Relaxed structures: C2/c Pd5B2(201) on R-3m TlSbTe2(0001)

3 cells of Pd5B2(201) on 8 of TlSbTe2(0001), with [13-2] along [1-540]; the film is strained by +3.5% and −0.4% in the plane and −1.8% along its normal. The learned potential PET-MAD placed the film on the substrate, for up to three pairs of terminations. DFT then relaxed up to 6 Å on each side of the interface, with the rest of the substrate held and the rest of the film rigid, and the same atoms of each slab alone.

The interface (36 B, 90 Pd, 24 Sb, 48 Te and 24 Tl atoms), relaxed in r2SCAN+rVV10:
222
Lattice="-11.1214 3.8526 0 -2.2243 -11.5577 0 0 0 48" pbc="T T F"
Tl -8.872 -7.701 6.747
Tl -11.096 -3.849 6.747
Tl -2.199 -3.849 6.747
Tl -4.423 0.004 6.747
Te -2.237 -8.994 8.648
Te -4.461 -5.141 8.648
Te -6.685 -1.289 8.648
Te -8.91 2.564 8.648
Te -6.656 -8.985 8.698
Te -8.88 -5.132 8.698
Te -11.105 -1.28 8.698
Te -2.207 -1.28 8.698
Sb -11.147 -6.435 10.257
Sb -2.25 -6.435 10.257
Sb -4.474 -2.582 10.257
Sb -6.698 1.271 10.257
Sb -4.502 -10.31 10.586
Sb -6.726 -6.457 10.586
Sb -8.951 -2.605 10.586
Sb -11.175 1.248 10.586
Te -8.897 -7.705 12.171
Te -4.449 -7.705 12.171
Te -11.121 -3.853 12.171
Te -6.673 -3.853 12.171
Te -2.224 -3.853 12.171
Te -8.897 0 12.171
Te -4.449 0 12.171
Te 0 0 12.171
Tl -6.673 -8.989 14.333
Tl -2.224 -8.989 14.333
Tl -8.897 -5.137 14.333
Tl -4.449 -5.137 14.333
Tl -11.121 -1.284 14.333
Tl -6.673 -1.284 14.333
Tl -2.224 -1.284 14.333
Tl -8.897 2.568 14.333
Te -4.449 -10.274 16.494
Te -11.121 -6.421 16.494
Te -6.673 -6.421 16.494
Te -2.224 -6.421 16.494
Te -8.897 -2.568 16.494
Te -4.449 -2.568 16.494
Te -11.121 1.284 16.494
Te -6.673 1.284 16.494
Sb -8.897 -7.705 18.21
Sb -4.449 -7.705 18.21
Sb -11.121 -3.853 18.21
Sb -6.673 -3.853 18.21
Sb -2.224 -3.853 18.21
Sb -8.897 0 18.21
Sb -4.449 0 18.21
Sb 0 0 18.21
Te -6.673 -8.989 19.926
Te -2.224 -8.989 19.926
Te -8.897 -5.137 19.926
Te -4.449 -5.137 19.926
Te -11.121 -1.284 19.926
Te -6.673 -1.284 19.926
Te -2.224 -1.284 19.926
Te -8.897 2.568 19.926
Tl -4.449 -10.274 22.088
Tl -11.121 -6.421 22.088
Tl -6.673 -6.421 22.088
Tl -2.224 -6.421 22.088
Tl -8.897 -2.568 22.088
Tl -4.449 -2.568 22.088
Tl -11.121 1.284 22.088
Tl -6.673 1.284 22.088
Te -4.536 -7.815 24.111
Te -7.08 -3.984 24.249
Te -11.028 -3.627 24.246
Te -8.793 0.047 24.236
Te -2.071 -3.692 24.281
Te -4.449 -0.063 24.325
Te -9.008 -7.761 24.475
Te -11.002 3.811 24.55
Sb -4.734 -5.089 25.735
Sb -2.301 -8.636 25.881
Sb -6.791 -9.111 25.957
Sb -6.591 -1.419 26.011
Sb -10.839 -1.26 26.01
Sb -8.83 2.427 26.137
Sb -1.926 -1.543 26.203
Sb -8.935 -5.109 26.45
Te -2.36 -5.986 27.197
Te -6.583 -6.337 27.672
Te -4.542 -2.917 27.668
Te -6.565 0.926 27.76
Te -4.239 -9.301 27.952
Te -8.844 -2.568 28.054
Te -11.209 1.262 28.236
Te -10.598 -7.026 28.362
Tl -3.622 -0.132 28.662
Tl -12.104 -4.343 28.759
Tl -7.736 -8.604 29.932
Tl -3.439 -5.84 29.975
Pd -6.127 -6.084 30.34
Pd -1.496 -3.461 30.433
Pd -4.57 -3.278 30.377
Pd -3.451 -8.989 30.548
Pd -10.488 -8.658 30.49
Pd -9.043 -6.015 30.514
Pd -10.133 -2.568 30.486
Pd -11.199 2.951 30.497
Pd -5.704 0.024 30.644
Pd -7.505 -3.645 30.771
B -6.229 -2.056 30.839
B -1.617 0.511 30.801
B -10.589 -4.579 30.904
B -12.021 -1.495 30.942
Pd -11.898 -6.209 30.964
B -5.459 -7.961 31.058
Pd -2.973 -1.011 31.103
B -7.789 0.951 31.112
Pd -5.69 -9.931 31.743
Pd -12.38 -3.512 31.655
Pd -7.955 -1.025 31.656
B -7.531 -5.335 32.141
B -11.983 -8.032 32.154
B -3.07 -2.862 32.159
Pd -9.391 1.463 32.413
Pd -7.083 -7.415 32.482
Pd -4.232 -7.172 32.462
Pd -2.591 -4.874 32.456
Pd -10.907 -0.813 32.478
Pd -6.517 1.817 32.506
Pd -2.896 -10.884 32.598
Pd -9.538 -4.425 32.62
Pd -5.143 -1.915 32.599
B -2.647 -8.6 32.727
B -4.892 0.38 32.738
B -9.309 -2.131 32.846
Pd -5.6 -4.726 32.862
Pd -10.054 -7.285 32.979
Pd -1.15 -2.174 32.979
Pd -12.052 -5.501 33.786
Pd -7.566 -2.945 33.767
Pd -3.186 -0.385 33.842
B -8.389 -8.056 34.19
B -3.93 -5.481 34.179
B -10.617 0.921 34.205
Pd -10.244 3.179 34.347
Pd -6.721 -9.44 34.379
Pd -3.901 -9.189 34.373
Pd -2.264 -6.875 34.37
Pd -8.028 -5.788 34.374
Pd -3.593 -3.248 34.351
Pd -10.585 -2.776 34.402
Pd -8.924 -0.451 34.371
Pd -6.113 -0.197 34.387
B -10.209 -4.877 34.689
B -5.756 -2.295 34.695
B -1.324 0.267 34.682
Pd -5.434 -6.803 34.94
Pd -0.995 -4.246 34.953
Pd -7.673 2.182 34.97
Pd -10.287 -6.719 35.753
Pd -5.838 -4.151 35.753
Pd -1.389 -1.583 35.753
B -5.535 -8.667 36.063
B -12.208 -2.246 36.063
B -7.76 0.322 36.063
Pd -2.266 -10.523 36.248
Pd -7.699 -7.778 36.246
Pd -3.251 -5.21 36.246
Pd -8.938 -4.101 36.248
Pd -4.49 -1.533 36.248
Pd -9.923 1.211 36.246
Pd -11.801 -4.335 36.322
Pd -7.353 -1.767 36.322
Pd -2.904 0.802 36.322
B -11.777 -8.097 36.479
B -7.328 -5.529 36.479
B -2.879 -2.961 36.479
Pd -3.638 -8.03 36.812
Pd -10.31 -1.609 36.812
Pd -5.862 0.96 36.812
Pd -5.677 -6.269 37.683
Pd -1.228 -3.701 37.683
Pd -7.901 2.72 37.683
B -1.973 -8.889 37.937
B -8.646 -2.468 37.937
B -4.197 0.1 37.937
Pd -6.228 -9.091 38.136
Pd -1.78 -6.522 38.136
Pd -8.588 -6.117 38.133
Pd -4.139 -3.549 38.133
Pd -8.453 -0.101 38.136
Pd -10.812 2.872 38.133
Pd -11.429 -6.35 38.26
Pd -6.981 -3.781 38.26
Pd -2.532 -1.213 38.26
Pd -3.575 -10.139 38.647
Pd -10.248 -3.718 38.647
Pd -5.8 -1.149 38.647
B -8.398 -8.091 38.754
B -3.95 -5.523 38.754
B -10.622 0.898 38.754
Pd -4.04 -7.425 39.69
Pd -10.713 -1.004 39.69
Pd -6.264 1.564 39.69
B -10.357 -5.397 39.997
Pd -12.624 -4.703 40.015
B -5.908 -2.829 39.997
Pd -8.176 -2.135 40.015
B -1.46 -0.261 39.997
Pd -3.727 0.433 40.015
B -5.432 -8.998 40.103
Pd -6.919 -7.471 40.147
Pd -2.47 -4.903 40.147
B -12.104 -2.577 40.103
B -7.656 -0.008 40.103
Pd -9.143 1.518 40.147
Pd -9.875 -7.442 40.239
Pd -5.427 -4.873 40.239
Pd -0.978 -2.305 40.239
Pd -12.86 -7.498 40.526
Pd -8.411 -4.929 40.526
Pd -3.962 -2.361 40.526
Pd -3.928 -9.783 41.252
Pd -10.601 -3.362 41.252
Pd -6.152 -0.794 41.252

The strained slab of C2/c Pd5B2(201) alone (36 B and 90 Pd atoms), relaxed in r2SCAN+rVV10:
126
Lattice="-11.1214 3.8526 0 -2.2243 -11.5577 0 0 0 24" pbc="T T F"
Pd -10.358 -8.547 6.685
Pd -8.976 -5.974 6.704
Pd -5.91 -5.979 6.685
Pd -4.527 -3.405 6.704
Pd -1.461 -3.411 6.685
Pd -11.2 3.015 6.703
Pd -3.407 -8.967 6.777
Pd -10.079 -2.546 6.777
Pd -5.631 0.022 6.777
B -10.563 -4.576 6.909
B -6.115 -2.008 6.909
B -1.666 0.561 6.909
B -5.477 -7.966 7.102
Pd -11.88 -6.157 7.1
Pd -7.431 -3.589 7.1
B -12.149 -1.545 7.102
Pd -2.983 -1.02 7.101
B -7.701 1.024 7.102
Pd -5.682 -9.93 7.774
Pd -12.355 -3.51 7.774
Pd -7.907 -0.941 7.774
B -11.879 -8.027 8.166
B -7.43 -5.458 8.167
B -2.981 -2.89 8.166
Pd -7.198 -7.54 8.442
Pd -2.749 -4.971 8.442
Pd -9.422 1.45 8.442
Pd -4.322 -7.199 8.604
Pd -10.995 -0.778 8.604
Pd -6.547 1.79 8.604
Pd -2.923 -10.857 8.745
Pd -9.596 -4.436 8.745
Pd -5.147 -1.867 8.745
B -2.674 -8.544 8.824
B -9.347 -2.123 8.824
B -4.898 0.445 8.824
Pd -10.055 -7.252 9.111
Pd -5.607 -4.683 9.111
Pd -1.158 -2.115 9.111
Pd -12.077 -5.473 9.898
Pd -7.629 -2.905 9.898
Pd -3.18 -0.336 9.899
B -8.375 -8.024 10.285
B -3.927 -5.456 10.285
B -10.6 0.965 10.285
Pd -6.71 -9.409 10.449
Pd -2.262 -6.841 10.449
Pd -7.982 -5.797 10.425
Pd -3.534 -3.229 10.425
Pd -8.934 -0.42 10.449
Pd -10.207 3.192 10.425
Pd -3.893 -9.156 10.503
Pd -10.566 -2.735 10.503
Pd -6.117 -0.166 10.503
B -10.223 -4.85 10.789
B -5.774 -2.281 10.789
B -1.325 0.287 10.789
Pd -5.429 -6.785 11.07
Pd -0.98 -4.217 11.07
Pd -7.653 2.204 11.07
Pd -10.277 -6.698 11.849
Pd -5.828 -4.13 11.849
Pd -1.38 -1.562 11.849
B -5.526 -8.646 12.159
B -12.199 -2.225 12.159
B -7.75 0.343 12.159
Pd -2.256 -10.502 12.344
Pd -7.689 -7.757 12.342
Pd -3.241 -5.189 12.342
Pd -8.928 -4.081 12.344
Pd -4.48 -1.512 12.344
Pd -9.914 1.232 12.342
Pd -11.791 -4.314 12.418
Pd -7.343 -1.746 12.418
Pd -2.894 0.823 12.418
B -11.767 -8.076 12.575
B -7.318 -5.508 12.575
B -2.87 -2.94 12.575
Pd -3.628 -8.009 12.909
Pd -10.301 -1.588 12.909
Pd -5.852 0.981 12.909
Pd -10.116 -8.817 13.779
Pd -5.667 -6.248 13.779
Pd -1.219 -3.68 13.779
B -1.963 -8.868 14.034
B -8.636 -2.447 14.034
B -4.187 0.121 14.034
Pd -6.219 -9.07 14.232
Pd -1.77 -6.502 14.232
Pd -8.578 -6.096 14.229
Pd -4.129 -3.528 14.229
Pd -8.443 -0.081 14.232
Pd -10.802 2.893 14.229
Pd -11.419 -6.329 14.357
Pd -6.971 -3.761 14.357
Pd -2.522 -1.192 14.357
Pd -3.565 -10.118 14.743
Pd -10.238 -3.697 14.743
Pd -5.79 -1.128 14.743
B -8.388 -8.07 14.85
B -3.94 -5.502 14.85
B -10.613 0.919 14.85
Pd -4.03 -7.404 15.786
Pd -10.703 -0.983 15.786
Pd -6.254 1.585 15.786
B -10.347 -5.377 16.094
Pd -12.615 -4.683 16.111
B -5.898 -2.808 16.094
Pd -8.166 -2.114 16.111
B -1.45 -0.24 16.094
Pd -3.717 0.454 16.111
B -5.422 -8.977 16.199
Pd -6.909 -7.45 16.243
Pd -2.46 -4.882 16.243
B -12.095 -2.556 16.199
B -7.646 0.012 16.199
Pd -9.133 1.539 16.243
Pd -9.866 -7.421 16.335
Pd -5.417 -4.853 16.335
Pd -0.968 -2.284 16.335
Pd -12.85 -7.477 16.623
Pd -8.401 -4.909 16.623
Pd -3.953 -2.34 16.623
Pd -3.918 -9.762 17.348
Pd -10.591 -3.341 17.348
Pd -6.142 -0.773 17.348
